Relaxed point defects in Zn3TeS2 (Cc)

Each is one defect in a periodic cell, named by the atoms that it adds and removes. Nearby atoms may have rearranged, and its site needn't be the most stable one. Unless it was free, the lattice is the bulk crystal's, which may come from another functional.

One interstitial Co atom (CoS16Te8Zn24, charge +2, atomic moments summing to 2.7 μB), relaxed in HSE06:
49
Lattice="-5.7241 5.9734 6.4965 -5.7241 -5.9734 6.4965 8.0595 5.9734 6.4905" pbc="T T T"
Zn -1.27 -0.937 3.331
Zn -0.893 2.846 3.258
S -2.161 1.05 4.127
S 1.291 3.091 4.14
Zn -1.995 -2.695 6.459
Zn -2.284 0.893 6.463
Zn 1.411 3.164 6.506
Zn -1.936 4.759 6.632
Zn -5.506 -1.199 6.688
Zn 4.706 4.758 6.655
S -3.287 -0.998 7.393
Te 0.148 1.046 7.353
S -3.301 2.947 7.411
S 3.596 2.886 7.383
S 0.214 4.983 7.389
S 7.093 5.003 7.358
Co -4.505 4.814 8.096
Zn 3.678 2.841 9.745
Zn 0.02 5.014 9.744
Zn 0.222 8.775 9.729
Zn -3.414 -0.963 9.769
Zn 0.241 1.215 9.942
Zn -3.129 2.764 9.87
Zn 3.672 7.157 9.92
Zn -6.632 1.218 9.971
Zn -3.172 7.25 9.991
S 2.445 9.043 10.519
Te -7.867 -1.004 10.595
Te -0.94 -1.021 10.591
S -4.413 0.995 10.629
S 2.472 1.012 10.589
S -7.893 3.06 10.63
S -0.962 3.082 10.635
Te 2.47 4.961 10.61
S -0.968 6.966 10.621
Te -4.438 4.989 10.683
Zn 2.395 8.983 12.8
Zn 2.284 1.079 12.904
Zn -4.544 0.958 12.986
Zn -0.869 3.165 13.003
Zn -1.145 6.939 12.977
Zn -4.358 4.768 13.393
Te -2.088 1.033 13.85
Te -8.98 1.044 13.855
S -5.59 2.881 13.853
S 1.324 2.932 13.883
S -2.113 4.974 13.858
Te 1.311 6.966 13.88
Zn -2.262 5.032 16.224

One interstitial Co atom (CoS16Te8Zn24, charge +1, atomic moments summing to 1.9 μB), loosely relaxed in HSE06:
49
Lattice="-5.7241 5.9734 6.4965 -5.7241 -5.9734 6.4965 8.0595 5.9734 6.4905" pbc="T T T"
Zn -1.218 -0.933 3.285
Zn -0.885 2.846 3.285
S -2.137 1.039 4.14
S 1.308 3.082 4.155
Zn -1.992 -2.726 6.469
Zn -2.267 0.922 6.48
Zn 1.419 3.157 6.523
Zn -5.478 -1.202 6.7
Zn 4.76 4.741 6.664
Zn -1.925 4.766 6.691
S -3.261 -0.995 7.393
Te 0.189 1.027 7.362
S 3.611 2.879 7.392
S 0.242 4.992 7.409
S 7.019 5.056 7.391
S -3.18 2.894 7.456
Co -4.477 4.728 7.769
Zn 0.243 8.785 9.724
Zn -3.415 -0.967 9.766
Zn -3.111 2.784 9.845
Zn 3.704 2.824 9.76
Zn 0.037 5.006 9.77
Zn 3.698 7.161 9.939
Zn -6.617 1.221 9.985
Zn 0.267 1.203 9.953
Zn -3.174 7.208 9.997
Te -7.854 -1.003 10.632
Te -0.947 -1.025 10.6
S -4.395 0.998 10.635
S 2.494 1.002 10.627
S -7.87 3.075 10.626
Te -4.42 4.964 10.593
Te 2.497 4.953 10.623
S -0.948 6.971 10.63
S 2.455 9.034 10.568
S -0.932 3.07 10.665
Zn 2.39 9.026 12.873
Zn -4.532 0.975 12.995
Zn 2.313 1.043 12.968
Zn -0.842 3.159 13.029
Zn -1.129 6.926 12.99
Zn -4.324 4.773 13.234
Te -2.069 1.024 13.858
Te -8.941 1.073 13.877
S -5.557 2.904 13.853
S 1.353 2.935 13.906
S -2.099 4.964 13.874
Te 1.329 6.961 13.894
Zn -2.255 5.017 16.241

One interstitial Co atom (CoS16Te8Zn24, atomic moments summing to 1.2 μB), loosely relaxed in HSE06:
49
Lattice="-5.7241 5.9734 6.4965 -5.7241 -5.9734 6.4965 8.0595 5.9734 6.4905" pbc="T T T"
Zn -0.895 2.864 3.295
Zn -1.234 -0.894 3.354
S -2.161 1.079 4.203
S 1.3 3.094 4.176
Zn -5.717 -4.996 6.517
Zn -2.049 -2.772 6.467
Zn -2.27 0.968 6.544
Zn 1.409 3.167 6.545
Zn -5.499 -1.154 6.727
Zn 4.839 4.731 6.685
Zn -2.049 4.769 6.732
S -3.261 -0.992 7.402
Te 0.213 1.01 7.383
S 3.614 2.89 7.392
S 0.189 4.991 7.399
S 6.984 5.133 7.523
S -3.063 2.87 7.618
Co -4.574 4.551 7.686
Zn 0.181 8.753 9.64
Zn -3.407 -0.964 9.773
Zn 3.698 2.808 9.761
Zn 0.033 5.002 9.758
Zn -6.614 1.24 9.923
Zn -3.068 2.776 9.932
Zn 3.719 7.112 9.869
Zn 0.276 1.2 9.966
Zn -3.202 7.201 10.005
S 2.41 8.982 10.321
Te -7.853 -0.98 10.639
Te -0.928 -1.043 10.599
S 2.496 0.983 10.646
S -7.884 3.074 10.628
Te 2.5 4.942 10.625
Te -4.423 4.953 10.616
S -0.966 6.959 10.625
S -4.407 0.988 10.652
S -0.885 3.072 10.727
Zn 2.499 9.136 12.598
Zn -4.565 0.959 13.005
Zn -1.087 6.945 12.998
Zn -0.804 3.157 13.084
Zn -4.294 4.778 13.223
Te -2.08 1.005 13.804
S -5.586 2.916 13.793
Te 1.384 7.081 13.82
Te -8.975 1.067 13.911
S 1.386 2.939 13.92
S -2.064 4.983 13.861
Zn -2.249 5.011 16.231

One interstitial Co atom (CoS16Te8Zn24, charge -1), relaxed in HSE06:
49
Lattice="-5.7241 5.9734 6.4965 -5.7241 -5.9734 6.4965 8.0595 5.9734 6.4905" pbc="T T T"
Zn -1.161 -0.946 3.247
Zn -0.891 2.832 3.29
S -2.131 1.008 4.125
S 1.295 3.16 4.169
Zn -5.487 3.151 6.45
Zn -5.732 -4.979 6.511
Zn -2.217 0.948 6.492
Zn 1.493 3.18 6.537
Zn -5.423 -1.196 6.607
Zn -1.855 4.766 6.626
Zn 4.859 4.772 6.7
S -3.314 2.842 7.252
S -3.215 -1.007 7.367
Te 0.235 1.05 7.394
S 3.677 2.895 7.407
S 0.35 5.011 7.354
Co -3.352 4.611 8.434
Zn -1.114 4.888 9.347
Zn -3.399 -0.928 9.732
Zn 0.27 8.742 9.748
Zn 3.692 2.926 9.813
Zn -6.608 1.24 9.92
Zn -3.082 2.783 9.877
Zn 0.306 1.192 9.991
Zn 3.654 7.05 10.021
Zn -3.175 7.315 10.003
Te -7.833 -0.982 10.592
Te -0.933 -1.046 10.61
S -4.388 1.025 10.632
S 2.534 1.006 10.641
S -7.848 3.079 10.636
Te 2.283 4.936 10.575
S -0.972 6.959 10.632
S 2.47 9.019 10.583
Te -4.437 5.095 10.651
S -0.888 2.987 10.783
Zn -4.466 0.984 12.992
Zn -7.72 3.139 13.005
Zn -1.082 6.933 12.991
Zn -0.782 3.164 13.103
Zn -4.286 4.767 13.237
Te 1.387 6.991 13.836
Te -9.01 1.046 13.914
Te -2.023 1.032 13.907
S -5.521 2.899 13.869
S 1.41 2.941 13.924
S -2.068 4.976 13.899
S 1.37 10.952 13.864
Zn -2.256 5.001 16.267

One interstitial Co atom (CoS16Te8Zn24, charge -2, atomic moments summing to 1 μB), relaxed in HSE06:
49
Lattice="-5.7241 5.9734 6.4965 -5.7241 -5.9734 6.4965 8.0595 5.9734 6.4905" pbc="T T T"
Zn -1.226 -0.936 3.259
Zn -0.828 2.826 3.333
S -2.149 1.03 4.138
S 1.405 3.009 4.07
Zn -5.59 3.132 6.415
Zn 1.578 3.152 6.413
Zn -2.297 1.051 6.512
Zn -5.395 -1.193 6.633
Zn 4.839 4.8 6.709
Zn -1.681 4.774 6.825
S -3.461 2.906 7.193
S 0.592 5.02 7.255
S -3.185 -0.972 7.37
Te 0.192 1.119 7.395
S 3.703 2.897 7.429
S 7.071 4.997 7.375
Co -3.274 4.736 8.521
Zn -1.031 4.88 9.398
Zn -3.4 -0.971 9.74
Zn 0.258 8.758 9.744
Zn 3.683 2.914 9.825
Zn -2.955 2.863 9.872
Zn -3.07 7.053 9.863
Zn -6.577 1.225 9.96
Zn 0.311 1.194 9.997
Zn 3.639 7.066 10.05
Te -0.933 -1.03 10.613
S 2.539 0.987 10.626
S -4.315 1.058 10.56
S -7.861 3.064 10.633
Te 2.3 4.936 10.604
S 2.452 9.035 10.561
Te -7.754 -1.007 10.714
Te -4.542 5.022 10.705
S -0.9 6.997 10.709
S -0.789 2.969 10.906
Zn -4.393 1.026 12.902
Zn 2.28 1.022 12.984
Zn -7.712 3.172 13.012
Zn -1.075 6.94 13.03
Zn -0.756 3.187 13.193
Zn -4.323 4.82 13.294
Te -9.045 1.066 13.758
Te -2.008 1.066 13.943
S -5.516 2.894 13.863
S -2.085 4.996 13.941
Te 1.37 6.964 13.881
S 1.431 2.961 13.971
Zn -2.165 4.993 16.314

One interstitial Co atom (CoS16Te8Zn24, charge -3), loosely relaxed in HSE06:
49
Lattice="-5.7241 5.9734 6.4965 -5.7241 -5.9734 6.4965 8.0595 5.9734 6.4905" pbc="T T T"
Zn -1.306 -0.944 3.29
Zn -0.805 2.803 3.35
S 1.457 2.91 4.017
S -2.19 1.05 4.162
Zn 1.59 3.122 6.348
Zn -5.62 3.164 6.435
Zn -5.404 -1.196 6.639
Zn -2.391 1.15 6.553
Zn 4.804 4.804 6.699
Zn -1.566 4.758 6.91
S -3.525 3.013 7.247
S 0.705 5.024 7.205
S -3.198 -0.956 7.36
Te 0.15 1.134 7.357
S 3.684 2.897 7.436
S 7.008 5.008 7.383
Co -3.114 4.795 8.589
Zn -0.995 4.909 9.503
Zn -3.433 -1.008 9.726
Zn 0.279 8.804 9.722
Zn -2.891 2.879 9.848
Zn 3.652 2.881 9.827
Zn -2.952 6.912 9.823
Zn -6.573 1.224 9.983
Zn 0.299 1.18 9.956
Zn 3.612 7.087 10.057
S -4.291 1.06 10.526
Te -0.963 -1.02 10.601
S 2.511 0.959 10.604
S -7.914 3.035 10.642
Te -4.608 4.946 10.596
Te 2.302 4.932 10.6
S 2.455 9.066 10.566
Te -7.715 -1.028 10.746
S -0.803 7.067 10.781
S -0.726 2.953 10.947
Zn -4.383 1.062 12.857
Zn 2.241 1.015 12.978
Zn -7.777 3.114 13.045
Zn -1.057 6.95 13.078
Zn -0.754 3.205 13.224
Zn -4.36 4.841 13.171
Te -9.094 0.985 13.699
S -5.534 2.905 13.842
S -2.119 5.006 13.926
Te 1.381 6.963 13.91
Te -2.021 1.086 13.951
S 1.427 2.965 13.989
Zn -2.124 4.997 16.308
